Relaxed point defects in MgCdSeS (P3m1)

Each is one defect in a periodic cell, named by the atoms that it adds and removes. Nearby atoms may have rearranged, and its site needn't be the most stable one. Unless it was free, the lattice is the bulk crystal's, which may come from another functional.

S in place of one Mg atom (Cd12Mg11S13Se12, charge -1, atomic moments summing to 0.6 μB), loosely relaxed in r2SCAN+rVV10:
48
Lattice="8.3167 0 -6.7902 -4.1584 7.2025 -6.7902 4.1584 7.2025 6.7902" pbc="T T T"
Cd 4.212 9.625 -10.191
Se 6.251 3.629 -9.401
Se 0.056 7.198 -9.372
Se 4.178 7.159 -9.444
Se 6.331 10.839 -9.354
Mg 6.154 3.448 -6.858
Mg 4.158 7.138 -6.873
Mg 0.009 7.119 -6.801
Mg 8.289 7.123 -6.788
Mg 6.239 10.724 -6.786
Mg 2.125 10.785 -6.756
S 7.584 1.11 -6.566
S -1.966 5.908 -6.212
S 6.189 5.926 -6.186
S 4.16 9.503 -6.155
S 5.981 13.029 -6.185
S 4.049 2.362 -6.129
S 2.111 5.974 -6.138
S 0.075 9.543 -6.129
S 8.323 9.523 -6.137
S 8.421 2.954 -5.956
Cd -2.049 5.997 -3.768
Cd 6.237 5.983 -3.668
Cd 6.242 13.206 -3.743
Cd 4.153 2.384 -3.598
Cd 2.09 6.022 -3.606
Cd 0.043 9.564 -3.588
Cd 4.208 9.601 -3.612
Cd 8.336 9.598 -3.597
Se 2.066 3.602 -2.6
Se -0.012 7.167 -2.568
Se 4.184 7.193 -2.577
Se 8.287 7.186 -2.592
Se 2.118 10.784 -2.594
Se 6.261 10.831 -2.581
Se 6.218 3.614 -2.547
Mg 2.31 3.671 -0.067
Mg 8.23 7.15 0.001
Mg 4.15 7.193 -0.002
Mg 2.083 10.788 -0.001
Mg 6.179 10.795 -0.01
S 2.099 6.012 0.702
S 6.155 5.963 0.719
S 4.147 9.558 0.662
Cd 4.134 9.514 3.203
Cd 6.225 6.038 3.285
Cd 2.159 6.085 3.271
Se 4.188 7.23 4.409

S in place of one Cd atom (Cd11Mg12S13Se12, charge +2), loosely relaxed in r2SCAN+rVV10:
48
Lattice="8.3167 0 -6.7902 -4.1584 7.2025 -6.7902 4.1584 7.2025 6.7902" pbc="T T T"
S 4.187 9.619 -10.072
Se 6.226 3.67 -9.451
Se 0 7.217 -9.367
Se 4.17 7.439 -9.3
Se 6.031 10.691 -9.292
Mg 6.263 3.575 -6.878
Mg 2.078 3.601 -6.79
Mg -0.016 7.206 -6.795
Mg 8.302 7.182 -6.792
Mg 4.148 7.227 -6.581
Mg 2.097 10.787 -6.597
Mg 6.208 10.784 -6.563
S 8.31 2.4 -6.282
S 4.18 2.399 -6.2
S -2.109 6.019 -6.188
S 2.064 6.012 -6.161
S 6.22 5.97 -6.165
S -0.023 9.614 -6.162
S 8.301 9.582 -6.162
S 6.256 13.209 -6.165
S 4.148 9.6 -5.994
Cd 4.189 2.341 -3.707
Cd -2.056 6.049 -3.692
Cd 6.279 6.014 -3.652
Cd 0.005 9.544 -3.654
Cd 6.202 13.271 -3.654
Cd 2.054 6.017 -3.625
Cd 8.335 9.582 -3.625
Cd 4.176 9.625 -3.414
Se 2.182 3.598 -2.653
Se 4.188 7.132 -2.587
Se -0.025 7.204 -2.575
Se 8.318 7.184 -2.582
Se 1.991 10.817 -2.578
Se 6.316 10.898 -2.589
Se 6.438 3.48 -2.527
Mg 2.04 3.575 -0.081
Mg 4.152 7.19 0.003
Mg 8.322 7.195 -0.009
Mg 2.069 10.8 0.012
S 2.062 5.964 0.599
S 6.247 5.994 0.626
S 4.156 9.597 0.627
Cd 2.022 6.024 3.092
Cd 6.243 6.015 3.161
Cd 4.187 9.613 3.182
Se 4.103 7.15 4.133
Mg 4.154 7.24 6.705

S in place of one Cd atom (Cd11Mg12S13Se12, charge +1, atomic moments summing to 0.7 μB), relaxed in r2SCAN+rVV10:
48
Lattice="8.3167 0 -6.7902 -4.1584 7.2025 -6.7902 4.1584 7.2025 6.7902" pbc="T T T"
S 4.207 9.63 -9.817
Se 6.228 3.653 -9.445
Se 0.003 7.222 -9.373
Se 4.177 7.296 -9.296
Se 6.172 10.776 -9.286
Mg 6.293 3.561 -6.864
Mg -0.018 7.208 -6.8
Mg 8.299 7.178 -6.798
Mg 4.148 7.204 -6.655
Mg 2.077 10.796 -6.673
Mg 6.227 10.794 -6.636
S 4.174 2.401 -6.213
S 8.307 2.396 -6.248
S -2.108 6.011 -6.197
S 6.224 5.967 -6.158
S -0.027 9.61 -6.156
S 6.253 13.214 -6.162
S 2.055 6.005 -6.148
S 4.148 9.6 -6.055
S 8.309 9.576 -6.147
Cd 4.198 2.359 -3.712
Cd -2.068 6.037 -3.692
Cd 6.221 13.274 -3.65
Cd 2.053 6.008 -3.612
Cd 6.263 6.002 -3.644
Cd 0.001 9.563 -3.647
Cd 8.323 9.586 -3.61
Cd 4.168 9.62 -3.49
Se 2.169 3.59 -2.646
Se -0.027 7.205 -2.582
Se 4.174 7.16 -2.593
Se 8.318 7.181 -2.591
Se 2.021 10.814 -2.582
Se 6.284 10.884 -2.598
Se 6.311 3.552 -2.522
Mg -0.008 0.067 -0.067
Mg 2.012 3.553 -0.064
Mg 4.152 7.193 -0.009
Mg 8.323 7.195 -0.019
Mg 2.069 10.795 0.003
Mg 6.233 10.805 -0.013
S 2.067 5.967 0.589
S 6.245 6.003 0.635
S 4.156 9.597 0.629
Cd 2.038 6.016 3.09
Cd 6.247 6.016 3.17
Cd 4.182 9.611 3.188
Se 4.116 7.161 4.141

Se in place of one Mg atom (Cd12Mg11S12Se13, charge +2), loosely relaxed in r2SCAN+rVV10:
48
Lattice="8.3167 0 -6.7902 -4.1584 7.2025 -6.7902 4.1584 7.2025 6.7902" pbc="T T T"
Se 6.193 3.588 -9.399
Se 4.157 7.204 -9.375
Se 0.009 7.27 -9.396
Se 6.291 10.78 -9.397
Mg 6.141 3.645 -6.844
Mg 0.09 7.249 -6.842
Mg 4.155 7.193 -6.786
Mg 6.229 10.697 -6.838
S 4.131 2.415 -6.155
S 8.315 2.444 -6.163
S -2.024 5.979 -6.157
S 6.244 6.003 -6.154
S 0.029 9.605 -6.152
S 8.302 9.568 -6.152
S 6.162 13.158 -6.155
S 2.077 5.983 -6.148
S 4.142 9.594 -6.149
Cd 4.197 2.468 -3.639
Cd 0.024 2.567 -3.576
Cd 10.262 5.946 -3.578
Cd -2.074 6.022 -3.553
Cd 2.114 6.006 -3.62
Cd 6.25 6.041 -3.625
Cd 0.046 9.562 -3.634
Cd 4.146 9.589 -3.62
Cd 8.257 9.609 -3.636
Cd 2.214 13.116 -3.574
Cd 6.241 13.207 -3.564
Cd 8.323 2.396 -3.55
Se 2.122 3.612 -2.551
Se 6.267 3.645 -2.598
Se 0.028 7.18 -2.595
Se 4.173 7.205 -2.572
Se 6.203 10.809 -2.591
Se 8.313 7.241 -2.546
Se 2.074 10.779 -2.542
Mg 2.179 3.645 -0.009
Mg 6.251 3.607 -0.026
Mg 0.002 7.178 -0.026
Mg 4.152 7.195 -0.018
Mg 8.218 7.247 0.001
Mg 2.07 10.693 0.001
Mg 6.211 10.801 -0.022
S 2.09 6.012 0.707
S 6.2 5.995 0.711
S 4.163 9.57 0.711
Se 4.174 7.217 4.396
Se 4.164 7.209 6.764

Se in place of one Mg atom (Cd12Mg11S12Se13, charge -2), relaxed in r2SCAN+rVV10:
48
Lattice="8.3167 0 -6.7902 -4.1584 7.2025 -6.7902 4.1584 7.2025 6.7902" pbc="T T T"
Cd 4.329 9.323 -10.376
Se 6.223 3.518 -9.483
Se -0.001 7.141 -9.378
Se 6.261 10.769 -9.404
Se 4.101 6.965 -9.276
Mg 5.914 3.771 -6.977
Mg 8.316 7.097 -6.789
Mg -0.052 7.189 -6.791
Mg 4.027 7.233 -6.763
Mg 6.231 10.78 -6.831
S 4.063 2.361 -6.158
S -1.991 5.905 -6.156
S 6.102 6.128 -6.151
S 8.298 9.521 -6.183
S 6.115 13.087 -6.197
S 2.024 5.965 -6.091
S 0.122 9.604 -6.137
S 4.155 9.59 -6.131
S 8.068 3.549 -5.998
Cd 6.188 13.154 -3.752
Cd -2.104 5.954 -3.693
Cd 8.268 9.531 -3.652
Cd 4.19 2.347 -3.594
Cd 6.285 5.82 -3.641
Cd 4.182 9.538 -3.592
Cd 0.043 9.571 -3.597
Cd 2.042 5.939 -3.545
Se 8.325 7.119 -2.656
Se 6.346 3.437 -2.605
Se 2.086 3.526 -2.577
Se 4.206 7.106 -2.627
Se -0.043 7.157 -2.569
Se 2.125 10.775 -2.588
Se 6.236 10.773 -2.57
Mg 8.337 7.13 -0.064
Mg 4.202 7.206 -0.051
Mg 2.117 3.533 0.025
Mg 6.288 3.608 -0.045
Mg 2.061 10.781 0
Mg 6.157 10.785 -0.001
S 2.174 6.023 0.583
S 6.24 5.989 0.618
Se 0.636 1.396 0.674
S 4.135 9.56 0.67
Cd 2.186 5.993 3.123
Cd 6.157 6.02 3.179
Cd 4.182 9.387 3.238
Se 4.145 7.084 4.346

Se in place of one Mg atom (Cd12Mg11S12Se13, charge +1, atomic moments summing to 0.6 μB), loosely relaxed in r2SCAN+rVV10:
48
Lattice="8.3167 0 -6.7902 -4.1584 7.2025 -6.7902 4.1584 7.2025 6.7902" pbc="T T T"
Se 6.196 3.577 -9.391
Se 0.037 7.242 -9.362
Se 4.133 7.177 -9.402
Se 6.261 10.757 -9.379
Mg 6.102 3.642 -6.838
Mg 0.104 7.2 -6.81
Mg 4.157 7.189 -6.819
Mg 8.307 7.181 -6.799
Mg 2.074 10.791 -6.792
Mg 6.192 10.756 -6.798
S 8.297 2.587 -6.152
S 8.278 9.566 -6.15
S 6.088 13.109 -6.161
S 4.114 2.379 -6.136
S -1.902 5.877 -6.133
S 2.118 5.967 -6.131
S 6.227 6.003 -6.145
S 0 9.583 -6.144
S 4.12 9.562 -6.143
Cd 6.222 13.19 -3.68
Cd 4.178 2.429 -3.614
Cd 8.298 2.381 -3.554
Cd 0.031 2.544 -3.591
Cd -2.084 6.002 -3.573
Cd 2.108 6.018 -3.608
Cd 6.225 6.03 -3.613
Cd 0.025 9.564 -3.62
Cd 4.156 9.604 -3.612
Cd 8.251 9.613 -3.631
Cd 10.256 5.941 -3.531
Se 6.245 3.633 -2.581
Se 0.012 7.176 -2.578
Se 4.161 7.218 -2.557
Se 2.066 10.791 -2.567
Se 6.209 10.824 -2.574
Se 2.118 3.626 -2.545
Se 8.279 7.242 -2.544
Se 0.403 0.272 -0.161
Mg 2.16 3.679 0.007
Mg 4.154 7.194 0
Mg 8.255 7.176 0.025
Mg 2.058 10.677 -0.016
Mg 6.216 10.786 -0.014
S 2.086 6.04 0.733
S 6.18 5.977 0.703
S 4.162 9.568 0.691
Cd 6.355 5.965 3.217
Se 4.168 7.234 4.263

Se in place of one Mg atom (Cd12Mg11S12Se13, charge -1, atomic moments summing to 0.6 μB), relaxed in r2SCAN+rVV10:
48
Lattice="8.3167 0 -6.7902 -4.1584 7.2025 -6.7902 4.1584 7.2025 6.7902" pbc="T T T"
Se 4.131 7.176 -9.452
Se 6.211 3.585 -9.418
Se 0.04 7.192 -9.377
Se 6.247 10.767 -9.385
Mg 6.027 3.646 -6.88
Mg 4.124 7.191 -6.885
Mg 0.043 7.221 -6.814
Mg 2.12 10.833 -6.758
Mg 6.204 10.776 -6.809
Se -3.283 7.935 -6.457
S 2.11 5.973 -6.156
S 6.171 6.019 -6.173
S 4.144 9.544 -6.16
S 8.283 9.523 -6.161
S 6.063 13.085 -6.218
S 4.063 2.361 -6.142
S -1.792 5.782 -6.142
S 0.092 9.607 -6.115
S 8.197 2.902 -6.035
Cd 6.215 13.19 -3.781
Cd -2.082 5.996 -3.663
Cd 4.126 2.383 -3.596
Cd 2.079 5.996 -3.625
Cd 6.207 6 -3.638
Cd 0.023 9.573 -3.584
Cd 4.176 9.608 -3.622
Cd 8.281 9.583 -3.624
Cd 8.262 2.427 -3.526
Se 2.05 3.6 -2.583
Se -0.004 7.17 -2.572
Se 4.144 7.209 -2.58
Se 8.289 7.179 -2.61
Se 2.095 10.814 -2.608
Se 6.234 10.829 -2.586
Se 6.175 3.632 -2.539
Mg 2.132 3.511 -0.008
Mg 0.003 7.118 -0.002
Mg 8.273 7.136 -0.016
Mg 4.139 7.159 -0.004
Mg 2.06 10.672 -0.047
Mg 6.165 10.78 -0.017
S 2.1 5.963 0.666
S 6.188 6.002 0.704
S 4.141 9.529 0.672
Cd 2.108 5.995 3.221
Cd 4.15 9.501 3.224
Cd 6.181 6.084 3.262
Se 4.122 7.189 4.386

Se in place of one Cd atom (Cd11Mg12S12Se13, charge +2), loosely relaxed in r2SCAN+rVV10:
48
Lattice="8.3167 0 -6.7902 -4.1584 7.2025 -6.7902 4.1584 7.2025 6.7902" pbc="T T T"
Se 6.233 3.639 -9.416
Se -0.003 7.212 -9.36
Se 4.153 7.334 -9.32
Se 6.14 10.749 -9.315
Mg 6.225 3.597 -6.853
Mg -0.012 7.197 -6.791
Mg 8.311 7.189 -6.79
Mg 4.145 7.221 -6.617
Mg 2.097 10.789 -6.631
Mg 6.215 10.783 -6.609
S 4.167 2.396 -6.182
S 8.309 2.401 -6.237
S -2.1 6.009 -6.164
S 2.066 6.003 -6.156
S 6.224 5.983 -6.16
S -0.012 9.605 -6.155
S 8.306 9.588 -6.158
S 6.243 13.207 -6.165
S 4.152 9.599 -6.035
Cd 4.146 2.343 -3.685
Cd -2.047 6.015 -3.661
Cd 6.177 13.236 -3.654
Cd 2.051 6.013 -3.623
Cd 6.26 6.042 -3.646
Cd 0.04 9.547 -3.643
Cd 8.333 9.586 -3.624
Cd 4.177 9.618 -3.457
Se 8.346 2.418 -3.422
Se 2.148 3.605 -2.619
Se 4.17 7.149 -2.586
Se -0.023 7.202 -2.57
Se 8.313 7.189 -2.582
Se 2.024 10.826 -2.579
Se 6.304 10.873 -2.588
Se 6.347 3.531 -2.548
Mg 2.081 3.599 -0.056
Mg 4.151 7.196 -0.002
Mg 8.311 7.197 -0.014
Mg 2.073 10.797 0.005
Mg 6.231 10.802 -0.005
S 2.068 5.976 0.623
S 6.24 5.994 0.626
S 4.156 9.598 0.631
Cd 2.052 6.055 3.123
Cd 6.244 6.018 3.158
Cd 4.182 9.618 3.174
Se 4.136 7.18 4.167
Mg 4.157 7.194 6.731

Mg in place of one S atom (Cd12Mg13S11Se12, charge +4), relaxed in r2SCAN+rVV10:
48
Lattice="8.3167 0 -6.7902 -4.1584 7.2025 -6.7902 4.1584 7.2025 6.7902" pbc="T T T"
Cd 2.109 6.136 -10.282
Se 6.457 3.576 -9.269
Se -0.013 7.235 -9.298
Se 4.214 7.186 -9.19
Cd 4.259 9.767 -9.099
Se 6.526 11.032 -8.993
Mg 5.416 4.074 -7.01
Mg -0.057 7.134 -6.762
Mg 8.295 7.217 -6.792
Mg 4.108 7.206 -6.593
Mg 2.082 10.757 -6.499
Mg 6.212 10.757 -6.347
S -2.163 5.884 -6.166
S 4.018 2.373 -6.105
S 2.036 5.945 -6.118
S 8.374 9.59 -6.06
S 6.228 6.064 -6.024
S -0.019 9.524 -6.033
S 4.135 9.568 -6.009
S 6.141 13.192 -6
Cd -2.132 6.084 -3.664
Cd 4.272 2.349 -3.61
Cd 1.977 6.038 -3.619
Cd 8.463 9.529 -3.553
Cd 6.265 6.02 -3.503
Cd -0.054 9.567 -3.511
Cd 4.201 9.617 -3.397
Se 6.396 10.849 -2.668
Se 1.994 3.511 -2.577
Se 4.093 7.13 -2.6
Se -0.066 7.169 -2.55
Se 2.037 10.874 -2.646
Se 8.35 7.185 -2.514
Se 6.087 3.687 -2.332
Mg 0.11 2.349 -1.322
Mg -0.174 13.136 -0.513
Mg 3.09 4.127 -0.373
Mg 4.177 7.225 -0.065
Mg 2.056 10.735 -0.109
Mg 6.208 10.837 -0.131
Mg 8.259 7.148 0.026
S 4.158 9.613 0.308
S 6.156 5.995 0.683
S 2.115 6.062 0.656
Cd 4.15 9.658 2.674
Cd 1.997 5.968 3.148
Cd 6.301 6.082 3.177
Se 4.141 7.38 4.178

Mg in place of one S atom (Cd12Mg13S11Se12, charge -2), loosely relaxed in r2SCAN+rVV10:
48
Lattice="8.3167 0 -6.7902 -4.1584 7.2025 -6.7902 4.1584 7.2025 6.7902" pbc="T T T"
Cd 2.207 6.257 -10.495
Cd 6.235 5.949 -10.171
Se 6.125 10.729 -9.641
Se 4.268 7.443 -9.408
Se 0.03 7.237 -9.335
Se 6.396 3.49 -9.149
Mg 6.151 10.604 -7.026
Mg 4.038 7.26 -6.876
Mg 8.332 7.088 -6.664
Mg -0.127 7.269 -6.742
Mg 5.992 3.731 -6.463
Mg 8.303 14.098 -6.441
S 1.984 6.048 -6.155
S 6.109 12.908 -6.229
S 3.878 2.433 -6.128
S 6.097 6.171 -6.068
S 8.259 9.545 -6.139
S 4.1 9.592 -6.121
S -1.991 5.786 -5.958
S 0.097 9.618 -5.997
Cd 7.609 1.988 -5.041
Cd 4.273 2.474 -3.578
Cd 2.103 5.975 -3.621
Cd 4.267 9.661 -3.602
Cd 8.398 9.656 -3.566
Cd 6.245 5.903 -3.528
Cd 0.095 9.578 -3.434
Se 6.323 10.975 -2.656
Se 6.462 3.506 -2.609
Se 4.172 7.231 -2.587
Se 2.115 3.603 -2.527
Se 0.074 7.153 -2.454
Se 8.302 7.25 -2.545
Se 2.166 10.88 -2.548
Mg 0.314 2.537 -0.765
Mg 6.229 3.62 -0.06
Mg 6.107 10.891 -0.104
Mg 4.186 7.138 -0.025
Mg 8.367 7.239 0.03
Mg 2.018 10.706 -0.005
S 4.121 9.554 0.536
S 6.263 6.012 0.658
S 2.168 6.131 0.888
Mg 2.026 3.617 1.154
Cd 4.297 9.643 2.987
Cd 6.243 6.093 3.195
Cd 2.215 6.104 3.48
Se 4.294 7.36 4.479

Mg in place of one S atom (Cd12Mg13S11Se12, charge +1, atomic moments summing to 0.3 μB), relaxed in r2SCAN+rVV10:
48
Lattice="8.3167 0 -6.7902 -4.1584 7.2025 -6.7902 4.1584 7.2025 6.7902" pbc="T T T"
Cd 6.211 5.941 -10.13
Se 4.132 7.443 -9.64
Se 6.05 10.677 -9.641
Se -0.016 7.149 -9.288
Se 6.297 3.48 -9.03
Mg 4.065 7.316 -6.996
Mg 6.194 10.734 -6.985
Mg 2.082 3.628 -6.803
Mg 0.007 7.134 -6.718
Mg 8.317 7.237 -6.724
Mg 8.442 13.993 -6.437
Mg 5.947 3.849 -6.333
S 4.152 9.632 -6.183
S 6.183 13.09 -6.153
S 2.127 5.989 -6.096
S 6.124 6.246 -6.118
S 0.165 9.562 -6.117
S 8.292 9.646 -6.112
S 4.023 2.383 -5.938
S -1.907 5.769 -5.909
Cd 8.266 2.513 -4.664
Cd 4.174 9.618 -3.653
Cd 2.058 5.989 -3.552
Cd 6.205 6.028 -3.56
Cd 8.345 9.602 -3.563
Cd 6.245 13.202 -3.585
Cd 0.011 9.601 -3.549
Cd 4.09 2.4 -3.354
Se 6.359 3.536 -2.783
Se 4.123 7.221 -2.56
Se 2.09 10.813 -2.571
Se 6.26 10.801 -2.565
Se 0.014 7.197 -2.497
Se 8.299 7.22 -2.52
Se 1.922 3.575 -2.269
Mg -0.01 2.33 -0.819
Mg 6.318 3.618 -0.167
Mg 4.214 7.205 -0.015
Mg 2.08 10.709 -0.026
Mg 8.305 7.215 0.051
Mg 2.472 3.845 0.308
S 4.187 9.585 0.619
S 6.23 5.974 0.667
S 2.136 6.171 0.82
Cd 4.107 9.58 3.046
Cd 6.227 6.011 3.203
Cd 2.117 6.01 3.398
Se 4.204 7.267 4.451

Mg in place of one S atom (Cd12Mg13S11Se12, charge +3, atomic moments summing to 0.3 μB), relaxed in r2SCAN+rVV10:
48
Lattice="8.3167 0 -6.7902 -4.1584 7.2025 -6.7902 4.1584 7.2025 6.7902" pbc="T T T"
Cd 4.204 9.652 -9.588
Se 4.154 7.114 -9.301
Se 0 7.2 -9.306
Se 6.406 10.908 -9.269
Se 6.351 3.537 -9.234
Mg -0.004 7.137 -6.76
Mg 8.319 7.262 -6.761
Mg 5.785 3.895 -6.726
Mg 4.082 7.204 -6.711
Mg 6.19 10.725 -6.669
Mg 2.075 10.819 -6.747
S -2.005 5.834 -6.054
S 2.056 5.946 -6.089
S 6.22 6.137 -6.073
S 0.044 9.545 -6.102
S 4.105 9.586 -6.135
S 8.35 9.649 -6.106
S 6.148 13.132 -6.109
S 4.056 2.391 -6.042
Cd 2.036 6.009 -3.58
Cd 0.043 9.55 -3.584
Cd 4.152 9.632 -3.567
Cd 8.359 9.613 -3.595
Cd 6.209 13.238 -3.592
Cd 4.134 2.366 -3.511
Cd -2.056 6.011 -3.529
Cd 6.243 6.109 -3.546
Se 4.101 7.206 -2.594
Se 6.283 10.82 -2.635
Se 2.057 10.869 -2.607
Se 1.973 3.559 -2.45
Se 6.146 3.695 -2.55
Se -0.004 7.194 -2.519
Se 8.311 7.266 -2.513
Mg 0.012 2.336 -1.106
Mg 0.007 13.443 -0.233
Mg 4.208 7.179 -0.061
Mg 2.12 10.702 -0.078
Mg 6.25 10.832 -0.099
Mg 8.285 7.207 0.026
Mg 2.51 3.901 0.056
S 4.211 9.573 0.443
S 6.223 6.003 0.668
S 2.114 6.147 0.748
Cd 4.167 9.727 2.827
Cd 6.292 6.049 3.166
Cd 2.027 6.081 3.268
Se 4.192 7.356 4.263

Mg in place of one S atom (Cd12Mg13S11Se12, charge -1, atomic moments summing to 0.3 μB), loosely relaxed in r2SCAN+rVV10:
48
Lattice="8.3167 0 -6.7902 -4.1584 7.2025 -6.7902 4.1584 7.2025 6.7902" pbc="T T T"
Cd 2.186 6.18 -10.446
Se 6.137 10.737 -9.645
Se 4.25 7.432 -9.448
Se 0.032 7.235 -9.332
Se 6.4 3.496 -9.166
Mg 6.17 10.608 -7.025
Mg 4.071 7.233 -6.897
Mg 8.349 7.113 -6.664
Mg -0.095 7.257 -6.744
Mg 5.943 3.684 -6.531
Mg 8.226 14.081 -6.475
S 2.009 6.041 -6.161
S 6.081 12.909 -6.191
S 3.883 2.407 -6.095
S 6.129 6.106 -6.094
S 4.12 9.568 -6.149
S 8.274 9.563 -6.123
S -2.035 5.853 -5.971
S 0.104 9.617 -6.025
Cd 7.616 1.975 -4.965
Cd 2.103 6.002 -3.628
Cd 8.391 9.634 -3.558
Cd 4.256 9.651 -3.628
Cd 4.243 2.473 -3.541
Cd 6.238 5.913 -3.541
Cd 0.1 9.58 -3.459
Cd -2.069 5.965 -3.389
Se 6.482 3.489 -2.674
Se 4.176 7.231 -2.589
Se 2.166 10.868 -2.55
Se 6.315 10.925 -2.633
Se 2.112 3.633 -2.518
Se 0.073 7.167 -2.456
Se 8.287 7.242 -2.52
Mg 0.333 2.594 -0.781
Mg 6.253 3.601 -0.091
Mg 6.117 10.88 -0.086
Mg 4.184 7.159 -0.027
Mg 8.328 7.216 0.05
Mg 2.014 10.751 -0.004
S 4.11 9.578 0.542
S 6.235 5.992 0.684
S 2.178 6.168 0.925
Mg 2.081 3.667 1.146
Cd 4.313 9.673 2.98
Cd 6.252 6.075 3.224
Cd 2.201 6.117 3.516
Se 4.297 7.396 4.488

Mg in place of one Se atom (Cd12Mg13S12Se11, charge +2), relaxed in r2SCAN+rVV10:
48
Lattice="8.3167 0 -6.7902 -4.1584 7.2025 -6.7902 4.1584 7.2025 6.7902" pbc="T T T"
Cd 2.679 6.428 -10.466
Cd 5.688 6.404 -10.456
Cd 4.234 9.014 -10.339
Se 0.246 7.123 -9.522
Se 6.125 10.648 -9.434
Se 6.124 3.886 -9.304
Mg 4.184 5.081 -7.823
Mg 0.047 7.219 -6.937
Mg 8.231 7.223 -6.91
Mg 6.262 10.868 -6.851
Mg 6.438 3.436 -6.695
S 4.154 2.509 -6.224
S 6.06 5.948 -6.214
S -2.029 6.043 -6.166
S 2.235 5.975 -6.221
S 0.067 9.599 -6.219
S 6.299 13.266 -6.186
S 8.447 2.266 -6.134
S 8.268 9.596 -6.142
S 4.197 9.76 -6.016
Mg 4.152 7.402 -5.517
Cd 0.013 9.641 -3.672
Cd 4.168 2.371 -3.625
Cd 8.333 9.619 -3.612
Cd 6.31 5.843 -3.507
Cd 1.858 5.974 -3.54
Cd 4.21 9.983 -3.463
Se 4.132 7.306 -2.848
Se 6.391 3.395 -2.679
Se 2.033 3.542 -2.675
Se -0.248 7.216 -2.696
Se 8.35 7.205 -2.669
Se 2.003 10.933 -2.576
Se 6.423 11.116 -2.494
Mg 2.122 3.552 -0.071
Mg 6.268 3.628 -0.085
Mg 4.08 7.164 -0.104
Mg 8.359 7.23 -0.08
Mg 1.986 10.86 -0.002
Mg 6.049 10.679 0.109
S 1.992 5.968 0.506
S 6.226 6.06 0.496
S 3.995 9.542 0.641
Cd 6.349 6.098 3.049
Cd 2.029 5.84 3.065
Cd 4.004 9.604 3.208
Se 4.128 7.14 4.021
Mg 4.222 7.141 6.584

Mg in place of one Se atom (Cd12Mg13S12Se11, charge +4), relaxed in r2SCAN+rVV10:
48
Lattice="8.3167 0 -6.7902 -4.1584 7.2025 -6.7902 4.1584 7.2025 6.7902" pbc="T T T"
Se -0.021 7.323 -9.461
Se 6.363 10.787 -9.394
Se 6.052 3.752 -9.259
Mg 4.15 4.848 -7.609
Mg 0.106 7.207 -6.913
Mg 8.252 7.173 -6.811
Mg 6.242 10.834 -6.849
Mg 6.508 3.413 -6.682
S 4.144 2.557 -6.28
S 0.09 9.588 -6.28
S 6.082 5.895 -6.215
S -1.963 5.953 -6.233
S 2.24 5.959 -6.2
S 8.239 9.574 -6.176
S 6.228 13.255 -6.248
S 8.514 2.264 -6.126
S 4.201 9.753 -6.02
Mg 4.188 7.394 -5.539
Cd 5.82 13.079 -3.856
Cd -1.614 5.836 -3.823
Cd 0.1 9.695 -3.798
Cd 4.105 2.499 -3.726
Cd 8.426 2.765 -3.703
Cd 8.262 9.58 -3.696
Cd 6.32 5.877 -3.528
Cd 1.993 6.039 -3.493
Cd 4.183 9.924 -3.465
Se 4.21 7.325 -2.833
Se 1.965 3.589 -2.725
Se 8.366 7.2 -2.713
Se 6.247 3.467 -2.602
Se -0.042 7.369 -2.592
Se 2.033 10.982 -2.624
Se 6.409 11.015 -2.412
Mg 8.293 7.26 -0.161
Mg 2.179 3.555 -0.141
Mg 4.073 7.145 -0.122
Mg 1.961 10.764 -0.089
Mg 6.287 3.669 -0.002
Mg 0.081 14.305 -0.033
Mg 5.937 10.682 0.234
S 2.017 5.932 0.522
S 6.216 6.094 0.526
S 3.926 9.491 0.679
Cd 2.128 5.958 3.054
Cd 6.175 6.166 3.06
Cd 3.975 9.554 3.224
Se 4.093 7.203 4.216

Mg in place of one Se atom (Cd12Mg13S12Se11, charge -2), relaxed in r2SCAN+rVV10:
48
Lattice="8.3167 0 -6.7902 -4.1584 7.2025 -6.7902 4.1584 7.2025 6.7902" pbc="T T T"
Cd 5.598 5.697 -10.68
Cd 2.952 6.509 -10.452
Se 0.295 7.1 -9.484
Se 5.915 10.554 -9.49
Se 6.291 3.465 -9.431
Mg 5.314 7.894 -9.001
Mg 6.213 3.578 -6.87
Mg 0.068 7.194 -6.921
Mg 6.146 10.748 -6.865
Mg 2.123 3.642 -6.808
Mg 8.175 7.147 -6.83
Mg 2.046 10.815 -6.635
Mg 4.237 7.261 -6.54
S 8.309 2.403 -6.378
S -1.999 5.963 -6.397
S 8.265 9.56 -6.171
S 6.257 13.129 -6.24
S 4.159 2.383 -6.105
S 2.105 6.034 -6.068
S -0.05 9.572 -6.126
S 6.256 5.865 -5.908
S 4.107 9.702 -5.882
Cd 7.626 2.008 -3.861
Cd -0.131 9.501 -3.572
Cd 8.23 9.636 -3.593
Cd 4.204 2.357 -3.53
Cd 1.961 6.076 -3.532
Cd 6.197 6.051 -3.385
Cd 4.27 9.865 -3.364
Se 2.095 3.606 -2.633
Se -0.342 7.038 -2.645
Se 4.061 7.351 -2.563
Se 1.928 10.767 -2.601
Se 6.37 11.148 -2.564
Se 8.355 7.239 -2.546
Se 6.148 3.697 -2.388
Mg 2.062 3.597 -0.061
Mg 2.05 10.758 -0.052
Mg 4.142 7.202 0.008
Mg 8.369 7.169 0.04
S 2.027 6.003 0.601
S 4.177 9.616 0.614
S 6.23 6.041 0.699
Cd 1.994 5.836 3.164
Cd 4.21 9.497 3.172
Cd 6.401 6.026 3.271
Se 4.144 7.049 4.089
Mg 4.157 7.148 6.696
